Relaxed structures from a DFT study of the aqueous equilibrium [GaCl3(H2O)] + Cl⁻ ⇌ [GaCl4]⁻ + H2O

They can include metastable forms and fragments. Learned potentials proposed many of the starting structures.

A dissolved species (4 Cl and 1 Ga atoms, charge -1, singlet), relaxed in B3LYP-D4 in a continuum of water:
5
pbc="F F F"
Ga 0 0 0
Cl 0.808 -0.868 1.876
Cl 1.67 0.82 -1.209
Cl -1.047 -1.577 -1.156
Cl -1.431 1.624 0.49

A dissolved species with 12 outer waters (4 Cl, 1 Ga, 24 H and 12 O atoms, charge -1, singlet), relaxed in B3LYP-D4 in a continuum of water:
41
pbc="F F F"
Ga 0.849 3.324 0.88
Cl 2.04 1.761 1.939
Cl 2.193 4.968 0.288
Cl -0.102 2.475 -0.943
Cl -0.735 4.067 2.245
O -2.522 1.296 2.837
H -2.987 0.977 2.021
H -2.107 2.14 2.585
O 1.66 -4.056 -2.605
H 1.436 -3.218 -2.131
H 0.879 -4.62 -2.5
O 1.138 -1.598 -1.521
H 0.354 -1.347 -0.979
H 1.892 -1.073 -1.151
O 3.205 0.029 -0.727
H 3.097 0.672 -1.47
H 2.93 0.521 0.065
O 1.828 -2.813 -5.14
H 1.777 -3.332 -4.307
H 1.575 -1.91 -4.855
O 2.71 1.677 -2.903
H 2.106 2.34 -2.534
H 2.115 1.031 -3.355
O -0.131 -2.417 4.539
H -0.236 -1.726 3.845
H -0.22 -3.257 4.064
O 1.093 -0.325 -3.931
H 1.005 -0.792 -3.059
H 0.196 -0.036 -4.16
O -1.004 -0.587 -0.069
H -0.756 0.316 -0.341
H -0.743 -0.621 0.886
O -0.405 -0.434 2.614
H -1.155 0.187 2.799
H 0.383 0.136 2.586
O -4.278 1.734 4.944
H -3.678 1.59 4.176
H -5.054 2.174 4.569
O -3.62 0.155 0.611
H -2.762 -0.168 0.251
H -3.965 0.76 -0.064
